Relaxed crystal structures

Al2V2S5 (R-3m), relaxed in r2SCAN+rVV10:
{"group": "R-3m", "cell": {"a": 3.625, "c": 45.283}, "sites": [["S", "3a", 0, 0, 0], ["V", "6c", 0, 0, 0.3658], ["S", "6c", 0, 0, 0.272], ["Al", "6c", 0, 0, 0.2241], ["S", "6c", 0, 0, 0.1307]]}

VHBr (Pmmn), relaxed in r2SCAN+rVV10:
{"group": "Pmmn", "origin": 2, "cell": {"a": 3.738, "b": 3.256, "c": 8.263}, "sites": [["V", "2b", 0.25, 0.75, 0.0963], ["H", "2a", 0.25, 0.25, 0.9563], ["Br", "2a", 0.25, 0.25, 0.3234]]}

V2OF2 (P-3m1), relaxed in r2SCAN+rVV10:
{"group": "P-3m1", "cell": {"a": 3.187, "c": 6.215}, "sites": [["O", "1a", 0, 0, 0], ["V", "2d", "1/3", "2/3", 0.1718], ["F", "2d", "1/3", "2/3", 0.6668]]}

V6Si4O13F2 (P-1), relaxed in r2SCAN+rVV10:
{"group": "P-1", "cell": {"a": 5.329, "b": 5.111, "c": 11.918, "alpha": 96.48, "beta": 87.76, "gamma": 118.8}, "sites": [["O", "1a", 0, 0, 0], ["O", "2i", 0.3336, 0.6653, -0.0004], ["V", "2i", 0.3375, 0.0427, 0.1044], ["V", "2i", 0.0031, 0.3832, 0.1048], ["V", "2i", 0.6727, 0.7185, 0.1048], ["O", "2i", 0.0094, 0.7533, 0.2052], ["O", "2i", 0.6741, 0.0869, 0.2051], ["F", "2i", 0.3417, 0.4159, 0.1999], ["Si", "2i", 0.6769, 0.1253, 0.3435], ["Si", "2i", 0.0194, 0.796, 0.3437], ["O", "2i", 0.8842, 1.0099, 0.3883], ["O", "2i", 0.3501, 0.9394, 0.3853], ["O", "2i", 0.8169, 0.476, 0.3898]]}

V5Si4O13F2 (P1), relaxed in r2SCAN+rVV10:
{"group": "P1", "cell": {"a": 5.256, "b": 5.219, "c": 11.674, "alpha": 96.51, "beta": 87.15, "gamma": 119.55}, "sites": [["O", "1a", 0, 0, 0], ["O", "1a", 0.35, 0.7001, 0], ["O", "1a", 0.6951, 0.3576, -0.0012], ["V", "1a", 0.345, 0.0463, 0.0908], ["V", "1a", 0.0175, 0.3722, 0.0933], ["V", "1a", 0.673, 0.7061, 0.0992], ["V", "1a", 0.6938, 1.0116, 0.899], ["V", "1a", 1.0356, 0.6707, 0.894], ["O", "1a", 0.0225, 0.736, 0.1947], ["O", "1a", 0.6755, 0.0779, 0.1955], ["F", "1a", 0.3427, 0.3937, 0.1968], ["Si", "1a", 0.6838, 0.114, 0.3378], ["Si", "1a", 0.022, 0.7783, 0.3368], ["O", "1a", 0.8902, -0.0067, 0.378], ["O", "1a", 0.3538, 0.9233, 0.3822], ["O", "1a", 0.8195, 0.4594, 0.3827], ["O", "1a", 0.9939, 0.3166, 0.7992], ["O", "1a", 0.3734, 0.9472, 0.799], ["F", "1a", 0.7356, 0.6916, 0.8035], ["Si", "1a", 0.3579, 0.929, 0.6587], ["Si", "1a", 1.0148, 0.2681, 0.6591], ["O", "1a", 0.1678, 1.0707, 0.6207], ["O", "1a", 0.6845, 0.1004, 0.6074], ["O", "1a", 0.1995, 0.5838, 0.6079]]}

NbVP2S6 (C2), relaxed in r2SCAN:
{"group": "C2", "cell": {"a": 5.947, "b": 10.301, "c": 7.019, "beta": 106.28}, "sites": [["V", "2a", 0, 0.3331, 0], ["Nb", "2a", 0, 0.6667, 0], ["P", "4c", 0.0543, -0.0001, 0.1627], ["S", "4c", 0.7465, -0.0052, 0.2391], ["S", "4c", 0.2382, 0.1688, 0.2395], ["S", "4c", 0.2532, 0.836, 0.2392]]}

V9Si8O23F4 (P-1), relaxed in r2SCAN+rVV10:
{"group": "P-1", "cell": {"a": 5.327, "b": 5.156, "c": 21.342, "alpha": 86.45, "beta": 96.44, "gamma": 119.12}, "sites": [["O", "1a", 0, 0, 0], ["O", "2i", 0.3337, 0.6656, -0.0003], ["V", "2i", 0.3578, 0.0091, 0.0583], ["V", "2i", 0.0236, 0.3501, 0.0584], ["V", "2i", 0.6931, 0.6852, 0.0584], ["O", "2i", 0.0485, 0.6868, 0.1143], ["O", "2i", 0.7149, 0.0211, 0.1143], ["F", "2i", 0.3805, 0.3513, 0.1113], ["Si", "2i", 0.7451, 0.0165, 0.1916], ["Si", "2i", 0.0853, 0.6862, 0.1917], ["O", "2i", 0.9555, 0.8816, 0.2165], ["O", "2i", 0.4253, 0.8213, 0.215], ["O", "2i", 0.8974, 0.3517, 0.2173], ["V", "1f", 0.5, 0, 0.5], ["V", "2i", 0.8323, 0.6733, 0.5003], ["Si", "2i", 0.106, 0.9927, 0.3667], ["Si", "2i", 0.4464, 0.6632, 0.3671], ["O", "2i", 0.4763, 0.6603, 0.4444], ["O", "2i", 0.1425, 0.9909, 0.444], ["O", "2i", 0.2355, 0.7973, 0.3418], ["O", "2i", 0.766, 0.8585, 0.3435], ["O", "2i", 0.2948, 0.3278, 0.3415], ["F", "2i", 0.8122, 0.3307, 0.4476]]}

VPS3 (Pnnm), relaxed in r2SCAN+rVV10:
{"group": "Pnnm", "cell": {"a": 6.095, "b": 5.932, "c": 10.236}, "sites": [["V", "4e", 0, 0, 0.3386], ["P", "4g", 0.1831, -0.0019, 0], ["S", "4g", 0.2468, 0.3421, 0], ["S", "8h", 0.2546, 0.8366, 0.1699]]}
